Relaxed structures: amorphous Hf63Mg22Si15 oxide

A learned potential made each cell by melting and quenching, and DFT then relaxed it at 0 K.

A cell of the glass, with its volume free (Hf23Mg8O64Si5), relaxed in r2SCAN+rVV10:
100
Lattice="10.889 0 0 0 10.889 0 0 0 10.889" pbc="T T T"
O 3.953 8.217 0.015
Hf 10.253 4.324 0.137
O 1.833 1.533 0.226
O 5.989 0.076 0.422
O 10.062 2.331 0.36
O 5.981 3.45 0.608
O 9.969 10.454 0.834
Hf 7.77 6.744 0.937
O 1.829 9.857 0.967
O 8.537 4.818 1.121
Hf 10.773 8.583 1.13
Si 1.926 0.556 1.514
O 7.748 1.748 1.498
Hf 4.469 4.602 1.523
O 0.329 4.985 1.643
Mg 3.141 8.21 1.739
O 6.82 8.25 1.889
O 1.365 7.594 2.098
Mg 7.01 10.402 2.113
O 6.326 5.611 2.184
O 3.358 0.714 2.254
O 2.7 3.939 2.261
Hf 9.679 1.233 2.362
Hf 7.303 3.643 2.366
O 3.809 6.355 2.434
O 9.557 7.613 2.497
O 0.748 0.89 2.568
Hf 1.729 5.749 2.815
O 5.059 3.207 3.014
O 4.292 8.777 3.143
O 9.337 3.049 3.207
Hf 5.625 7.323 3.299
O 8.693 10.729 3.29
O 6.098 0.19 3.833
Hf 4.128 10.635 3.777
Si 9.789 7.027 4
Hf 3.258 3.176 4.132
O 8.653 5.819 4.194
O 7.137 3.504 4.317
O 0.358 6.374 4.261
O 2.592 5.029 4.6
Mg 5.862 2.122 4.7
O 6.729 8.385 4.693
Mg 7.665 10.115 4.849
O 3.967 1.385 4.96
O 5.77 6.141 5.001
O 2.562 10.293 5.003
Hf 8.924 3.867 5.093
O 9.304 7.965 5.241
O 1.742 2.305 5.307
Si 2.341 0.789 5.835
O 4.503 3.6 5.752
Hf 7.6 6.876 5.758
Mg 1.178 5.569 5.913
O 9.14 2.109 6.076
O 10.707 4.215 6.071
O 3.175 7.214 6.092
Hf 4.314 5.486 6.256
O 0.755 0.503 6.474
O 6.414 1.877 6.517
O 7.925 4.951 6.635
Hf 0.197 2.435 6.896
O 7.883 10.359 6.871
O 2.575 4.914 7.24
O 3.126 1.009 7.286
Mg 4.709 2.255 7.323
O 0.785 6.971 7.36
Si 2.355 7.526 7.418
Mg 0.469 9.836 7.512
Hf 7.907 1.44 7.627
O 7.722 7.31 7.743
O 2.238 9.094 7.795
O 5.372 5.567 7.973
O 9.86 1.81 8.406
O 9.928 8.859 8.411
Hf 7.96 9.216 8.45
O 1.281 2.897 8.623
Hf 7.316 5.15 8.57
O 3.01 7.003 8.829
O 5.883 0.953 8.963
O 7.435 3.108 9.016
O 3.851 2.947 9.088
Hf 2.569 4.621 9.145
Hf 10.468 6.943 9.09
Hf 2.569 1.427 9.219
O 6.055 9.163 9.249
O 1.011 10.773 9.253
O 9.204 5.358 9.384
O 8.312 0.189 9.513
O 0.769 5.31 9.826
Mg 4.809 6.805 9.772
Si 5.408 10.513 9.844
O 3.783 10.663 9.778
Hf 2.508 9.015 9.873
Hf 10.261 0.725 10.052
O 6.702 6.33 10.226
O 0.82 7.989 10.302
Hf 6.786 1.934 10.598
O 3.833 5.213 10.632
O 9.29 7.655 10.792

A cell of the glass, with its volume free (Hf22Mg8O64Si6), relaxed in r2SCAN+rVV10:
100
Lattice="10.6758 0 0 0 10.6758 0 0 0 10.6758" pbc="T T T"
Hf 3.528 4.874 0.136
O 6.562 4.957 0.072
Hf 8.289 3.904 0.162
O 1.95 8.277 0.201
O 7.555 7.32 0.542
Hf 0.633 10.01 0.509
Si 5.602 2.469 0.588
O 4.729 1.092 0.704
Hf 0.827 2.958 0.677
O 7.162 2.279 0.815
Si 6.221 6.39 0.825
O 1.067 1.17 1.3
O 9.543 2.678 1.365
O 4.78 3.659 1.355
Hf 9.728 6.443 1.386
O 2.961 6.157 1.47
O 4.175 9.071 1.553
Mg 7.857 8.854 1.731
O 2.415 3.724 1.78
O 0.187 4.722 1.824
Mg 8.304 1.01 1.872
O 9.554 9.968 1.884
O 6.828 10.383 1.966
O 8.391 4.981 2.156
Mg 2.571 8.075 2.201
O 5.881 6.423 2.422
O 0.628 7.18 2.51
O 1.356 9.595 2.532
Hf 4.959 10.666 2.554
O 8.805 7.557 2.927
Hf 1.763 5.461 2.969
O 3.24 1.125 3.057
O 5.695 1.923 3.115
Hf 3.894 2.975 3.212
Mg 1.346 0.819 3.305
Hf 9.587 3.631 3.329
Hf 10.383 8.826 3.426
O 8.446 1.89 3.736
Mg 7.605 6.064 3.662
O 0.521 2.584 3.924
O 2.991 7.036 3.852
O 5.425 4.355 4.034
O 2.863 4.439 4.332
Hf 4.706 6.188 4.291
O 5.285 9.735 4.316
O 0.175 5.209 4.473
O 10.612 10.575 4.537
O 8.148 4.204 4.75
Hf 6.493 2.799 4.811
O 6.411 7.063 4.864
O 8.04 9.55 5.017
Hf 8.949 0.735 5.344
O 4.3 2.314 5.264
O 0.388 8.158 5.349
Si 6.478 9.997 5.321
Mg 1.243 3.694 5.356
O 6.8 0.896 5.621
O 2.344 0.453 5.797
O 8.618 6.336 6.087
Hf 10.622 6.381 6.226
Si 3.31 1.658 6.342
Hf 0.931 9.856 6.398
O 8.954 2.306 6.605
O 4.67 6.459 6.555
O 6.463 3.595 6.678
Hf 6.822 7.135 6.81
O 6.063 9.304 6.779
O 2.219 2.83 6.869
Hf 8.356 4.246 6.939
O 10.568 4.369 6.975
O 10.061 0.176 7.091
O 2 5.854 7.165
O 4.093 1.126 7.631
Si 3.537 6.202 7.706
O 1.259 8.923 8.048
O 7.193 5.663 8.084
O 10.166 6.85 8.123
Si 6.57 9.729 8.349
Hf 1.392 3.973 8.36
O 7.5 0.341 8.452
Mg 5.912 4.145 8.511
O 7.388 8.312 8.485
Hf 9.207 1.388 8.57
O 4.007 4.932 8.636
O 3.27 7.455 8.704
O 8.154 3.242 8.901
Hf 1.066 7.35 9.268
O 5.25 9.844 9.291
O 0.046 2.872 9.382
Mg 8.611 7.067 9.407
Hf 3.759 1.27 9.549
O 5.287 2.749 9.683
O 10.044 0.259 9.947
O 2.56 2.913 9.902
O 1.643 5.349 9.871
O 2.597 10.467 10.093
O 9.402 5.448 10.319
Hf 3.88 8.697 10.298
O 4.901 6.823 10.625
O 10.202 7.941 10.607

A cell of the glass, with its volume free (Hf23Mg8O64Si5), relaxed in r2SCAN+rVV10:
100
Lattice="10.6283 0 0 0 10.6283 0 0 0 10.6283" pbc="T T T"
Hf 6.407 9.885 0.008
O 5.251 3.361 0.144
O 0.652 5.399 0.119
O 8.598 5.453 0.185
O 4.456 9.09 0.224
O 1.794 8.666 0.334
Hf 1.658 3.605 0.365
Hf 7.251 6.824 0.849
O 9.399 7.965 0.892
Hf 4.257 1.999 1.247
Mg 4.41 5.272 1.201
O 0.397 2.517 1.321
O 2.91 6.689 1.26
O 5.749 0.556 1.577
Mg 9.965 6.057 1.598
O 6.936 8.77 1.57
O 10.464 10.174 1.747
Hf 3.183 9.126 1.847
O 2.911 0.416 1.93
Mg 9.146 2.695 1.892
O 3.13 3.708 1.872
O 6.13 5.494 2.115
Mg 0.98 0.976 2.392
Hf 8.722 9.209 2.453
O 8.303 6.802 2.713
O 9.344 4.513 2.77
Si 2.326 6.505 2.79
O 0.98 5.638 2.967
O 4.601 8.388 3.096
O 8.318 0.509 3.214
O 4.87 2.439 3.17
O 7.534 2.82 3.172
O 1.904 8.048 3.234
Hf 6.26 1.061 3.545
Hf 7.441 5 3.464
O 3.602 5.84 3.467
O 10.609 2.437 3.846
O 9.774 8.721 4.06
O 1.488 0.105 4.192
Hf 4.086 4.076 4.238
O 7.071 8.901 4.196
Si 5.435 8.843 4.406
Hf 10.498 4.679 4.467
O 4.942 10.406 4.598
Hf 8.745 1.951 4.771
O 5.929 4.31 4.84
Hf 0.972 8.976 4.901
O 7.355 6.282 5.126
Hf 1.256 1.774 5.395
O 3.408 2.479 5.386
O 8.644 3.978 5.392
O 10.295 6.474 5.385
Hf 8.462 7.95 5.408
O 7.006 1.376 5.488
O 1.005 3.754 5.817
O 3.452 5.139 5.906
O 5.134 8.123 5.878
O 10.069 1.07 5.994
O 2.558 8.44 6.001
Mg 3.633 10.254 6.214
O 10.284 8.765 6.544
Hf 6.991 4.818 6.554
O 1.916 0.566 6.824
Hf 3.611 6.841 6.758
Si 4.129 2.459 6.903
O 7.656 9.323 6.882
O 4.71 0.986 7.113
Mg 6.628 0.614 7.318
O 5.331 3.519 7.282
O 8.315 6.833 7.324
Mg 9.628 10.46 7.433
O 5.556 6.143 7.525
Hf 10.457 6.848 7.464
Mg 1.448 4.235 7.689
O 1.792 6.219 7.762
O 2.886 2.844 7.872
O 10.112 4.951 7.896
Hf 6.665 7.881 7.927
O 8.435 1.242 8.134
O 7.41 4.304 8.517
O 5.435 9.452 8.576
Hf 1.785 1.249 8.787
O 3.545 7.677 8.782
O 2.976 10.291 8.99
O 0.165 0.067 9.068
O 0.63 3.046 9.202
Hf 5.202 4.532 9.221
O 0.21 7.715 9.225
Si 3.987 9.148 9.277
Hf 9.197 4.177 9.459
O 6.456 1.029 9.613
Si 8.08 1.238 9.701
O 3.207 4.991 9.792
O 7.254 8.112 9.765
Hf 1.956 6.762 9.938
O 5.675 6.074 10.334
O 2.787 1.971 10.431
Hf 10.526 9.332 10.547
O 8.472 10.466 10.519
O 8.599 2.515 10.554

A cell of the glass, with its volume free (Hf23Mg8O66Si6), relaxed in r2SCAN+rVV10:
103
Lattice="10.7458 0 0 0 10.7458 0 0 0 10.7458" pbc="T T T"
Si 2.36 2.783 0
O 7.827 1.646 0.104
Hf 10.683 4.872 0.075
Hf 3.43 0.08 0.292
O 3.059 4.191 0.284
O 6.311 7.031 0.279
O 0.091 7.077 0.297
O 5.275 0.731 0.414
O 3.168 6.977 0.362
O 10.24 0.691 0.467
O 6.397 4.275 0.47
O 7.456 9.809 0.52
Si 0.256 9.985 0.549
Mg 7.779 5.776 0.655
O 8.894 3.85 0.81
O 1.789 9.82 1.071
O 2.458 1.697 1.224
O 4.536 9.089 1.477
Hf 8.526 0.384 1.691
Hf 6.458 8.493 1.658
O 9.974 9.322 1.667
O 10.566 5.304 2.025
O 4.549 5.721 1.999
O 8.261 7.082 2.095
Hf 10.392 7.388 2.185
Hf 3.36 7.506 2.27
O 7.428 1.932 2.485
Mg 9.134 3.151 2.787
O 1.519 7.015 2.836
Mg 2.027 2.279 3.048
O 9.708 0.884 3.237
O 6.984 10.142 3.176
O 0.269 3.212 3.329
Si 4.135 4.86 3.332
O 3.844 1.188 3.42
O 2.656 4.18 3.35
Hf 5.891 1.147 3.492
O 5.206 3.69 3.627
O 6.208 7.711 3.57
O 8.023 4.454 3.745
Hf 0.808 5.007 3.845
Hf 7.797 6.4 4.035
O 3.193 8.91 3.952
O 9.929 6.54 4.13
O 3.844 6.276 4.166
Si 10.502 0.427 4.552
O 1.327 1 4.577
O 10.598 9.542 4.629
Hf 3.115 0.011 4.855
O 6.769 1.731 5.115
Hf 6.637 3.763 5.133
Hf 6.56 9.051 5.12
O 5.157 10.508 5.242
O 8.235 7.873 5.382
O 6.429 5.757 5.476
O 1.325 6.927 5.56
Hf 3.242 7.633 5.583
Hf 10.267 7.868 5.726
O 9.883 1.228 5.836
O 0.593 4.349 5.765
O 5.16 8.224 6.411
O 8.073 3.508 6.506
O 5.084 3.722 6.494
O 2.781 9.425 6.529
O 3.42 1.099 6.641
Mg 8.05 1.453 6.621
O 7.658 10.066 6.573
Hf 0.64 2.41 6.836
O 3.336 6.045 6.858
Hf 1.409 5.527 7.268
O 10.013 6.354 7.252
O 10.172 9.244 7.281
Hf 5.269 5.604 7.368
O 2.239 3.562 7.522
Hf 4.553 10.155 7.503
Si 8.689 9.716 7.829
Hf 4.025 2.655 7.878
Hf 8.654 4.74 7.953
O 0.819 0.967 8.127
O 10.19 3.275 8.118
O 7.094 6.024 8.066
Mg 1.342 9.833 8.105
O 5.514 1.157 8.21
O 1.471 7.722 8.184
O 8.562 0.444 8.566
O 8.434 8.429 8.804
O 4.758 4.286 8.917
O 5.922 9.463 8.854
O 4.7 6.822 8.983
O 7.712 3.409 9.137
Hf 10.392 7.472 9.104
Mg 6.602 7.648 9.125
O 0.893 5.53 9.184
O 3.257 9.851 9.18
Mg 3.033 7.806 9.391
Mg 10.227 1.65 9.452
O 3.154 1.839 9.653
Hf 6.62 0.369 9.751
O 9.104 5.757 9.82
O 0.189 9.386 9.792
O 0.767 3.033 10.494
Hf 4.616 5.468 10.625
Si 7.583 3.267 10.727

A cell of the glass, with its volume free (Hf23Mg8O64Si5), relaxed in r2SCAN+rVV10:
100
Lattice="10.5876 0 0 0 10.5876 0 0 0 10.5876" pbc="T T T"
O 3.652 8.079 0.086
Hf 6.587 6.66 0.235
Hf 2.598 9.881 0.189
O 0.97 8.465 0.351
Hf 10.078 10.124 0.368
Si 4.444 2.205 0.522
Hf 8.139 2.291 0.523
O 5.383 5.044 0.494
Hf 10.448 6.801 0.698
O 3.907 0.734 0.921
O 9.687 3.966 0.903
Hf 1.242 3.756 0.98
O 1.771 5.759 1.117
O 5.941 2.451 1.161
O 1.064 0.448 1.33
O 3.458 3.283 1.335
O 9.288 8.455 1.327
O 8.36 0.287 1.358
O 6.088 7.515 1.921
Hf 3.164 7.294 1.979
Hf 7.469 9.039 2.112
O 2.775 9.386 2.207
O 8.137 2.661 2.539
O 5.975 10.28 2.521
O 0.645 2.615 2.555
Hf 5.117 3.991 2.602
O 10.162 6.027 2.56
Hf 8.817 4.502 2.728
O 4.275 5.822 2.744
O 6.92 5.14 2.759
Si 0.883 1.025 2.862
Mg 6.895 1.302 3.072
Hf 4.158 10.573 3.191
O 5.02 1.975 3.498
O 1.832 7.238 3.496
O 10.504 10.453 3.523
O 4.366 8.31 3.602
O 2.278 1.062 3.79
O 7.569 8.043 3.833
Hf 5.873 6.781 3.933
Mg 0.923 8.882 4.091
Hf 0.595 6.023 4.456
O 5.075 4.274 4.641
O 9.635 4.596 4.596
O 2.03 4.101 4.713
O 7.511 0.609 4.782
O 10.231 7.606 5
O 10.485 1.835 5.088
Mg 9.424 0.159 5.246
O 4.577 10.416 5.233
Mg 5.414 2.414 5.375
O 4.238 6.465 5.372
Hf 1.867 2.221 5.502
O 7.133 5.966 5.453
Mg 8.326 7.567 5.628
Hf 3.886 8.393 5.582
O 2.097 9.371 5.591
O 7.371 3.18 5.747
O 5.901 8.259 5.814
Hf 3.471 4.777 5.971
Hf 9.55 3.239 6.089
Hf 6.491 10.135 6.136
O 1.579 5.982 6.317
O 3.681 2.768 6.353
Si 7.099 4.688 6.368
O 8.427 9.441 6.41
O 5.813 1.326 7.099
O 0.667 3.308 7.093
O 10.48 10.294 7.107
O 2.035 1.162 7.295
O 5.861 4.271 7.377
O 8.42 4.626 7.368
O 9.035 1.923 7.609
O 8.888 7.398 7.564
O 3.183 7.989 7.62
Si 9.556 8.918 7.625
Hf 1.855 9.717 7.583
Mg 3.955 1.426 7.96
Hf 7.191 2.424 8.085
O 0.548 8.222 8.061
O 3.306 5.157 8.156
Hf 1.735 6.53 8.163
O 6.295 9.474 8.163
Hf 0.398 1.766 8.582
Mg 9.053 5.879 8.71
Mg 4.684 8.433 8.931
O 3.536 10.21 8.881
O 5.678 6.615 9.039
O 8.905 9.549 9.125
Hf 4.967 4.701 9.168
O 0.314 5.897 9.422
Si 7.267 9.872 9.376
O 4.492 2.613 9.506
O 1.045 10.54 9.455
O 7.156 0.92 9.563
O 7.287 3.564 9.687
O 1.427 2.916 9.839
O 9.714 1.494 10.161
O 8.5 6.312 10.557
O 6.811 8.874 10.578

A cell of the glass, with its volume free (Hf23Mg8O64Si5), relaxed in r2SCAN+rVV10:
100
Lattice="10.6548 0 0 0 10.6548 0 0 0 10.6548" pbc="T T T"
Hf 7.901 5.213 0.132
O 7.513 10.612 0.139
O 8.042 3.192 0.23
Mg 1.212 2.056 0.27
O 1.403 6.575 0.719
O 8.104 7.225 0.741
Hf 10.102 7.494 0.773
O 2.157 9.219 0.873
O 9.788 5.386 0.974
Hf 9.151 0.344 1.227
O 5.698 2.024 1.303
O 3.315 0.789 1.436
Mg 3.03 7.514 1.432
Mg 3.887 2.758 1.468
O 3.729 5.479 1.496
Hf 5.691 10.554 1.507
O 5.814 8.519 1.66
O 0.737 0.709 1.83
O 9.6 9.22 1.817
O 1.505 3.232 1.853
Si 2.113 10.45 1.931
Hf 0.835 5.16 1.956
Hf 7.349 2.814 2.126
O 9.318 2.109 2.224
O 7.303 4.836 2.17
Mg 6.685 6.895 2.416
O 7.434 0.544 2.571
O 0.112 7.168 2.804
Hf 0.287 2.259 3.391
O 3.992 3.289 3.38
O 3.39 7.563 3.441
O 2.151 9.777 3.411
O 5.042 10.539 3.399
Hf 3.924 5.342 3.538
O 8.148 6.898 3.61
Mg 9.238 8.418 3.607
O 10.117 4.209 3.709
O 1.822 5.541 3.757
O 5.792 5.736 4.135
O 7.436 3.058 4.181
Hf 8.132 5.104 4.283
Hf 1.434 7.679 4.29
Hf 6.72 0.393 4.554
Hf 4.019 9.31 4.686
O 8.068 9.573 4.686
O 10.507 0.871 4.756
O 1.561 3.001 4.85
O 10.641 8.976 4.904
O 3.186 0.647 5.245
Hf 3.565 2.58 5.224
Mg 1.447 10.504 5.261
Hf 0.625 4.806 5.415
O 5.505 1.913 5.583
O 3.771 4.714 5.559
O 5.665 9.754 5.716
O 9.524 5.755 5.77
O 2.387 8.847 5.813
O 8.096 1.164 5.901
O 4.472 7.478 5.87
O 1.498 6.539 6.03
Hf 9.386 10.239 6.018
O 7.331 4.7 6.211
Hf 5.463 5.623 6.284
O 7.005 7.095 6.333
Hf 7.033 2.761 6.51
O 0.496 4.086 7.244
Hf 2.916 7.331 7.283
O 9.652 8.399 7.282
Hf 5.956 8.492 7.333
O 10.62 0.321 7.567
O 5.375 3.814 7.59
Hf 8.53 6.516 7.589
O 2.851 3.022 7.717
O 7.138 10.087 7.824
O 4.043 9.022 7.966
O 4.729 6.445 8.054
O 7.738 2.196 8.329
Si 1.647 4.059 8.366
Si 4.31 2.957 8.512
O 1.585 8.433 8.46
O 4.867 1.466 8.567
O 2.427 5.501 8.57
Si 10.627 8.301 8.578
O 7.226 7.629 8.743
O 8.486 4.939 8.837
Si 0.236 0.281 9.14
Hf 6.652 0.719 9.139
Mg 9.301 3.103 9.282
O 10.083 6.978 9.302
O 1.79 0.498 9.576
O 0.884 3.468 9.655
O 10.317 9.471 9.729
Hf 3.245 9.585 9.696
O 4.016 3.588 10.003
Hf 4.119 5.717 10.029
O 10.037 1.297 10.114
O 5.102 10.134 10.209
O 3.793 7.68 10.274
Mg 6.465 7.964 10.513
O 5.996 5.894 10.555
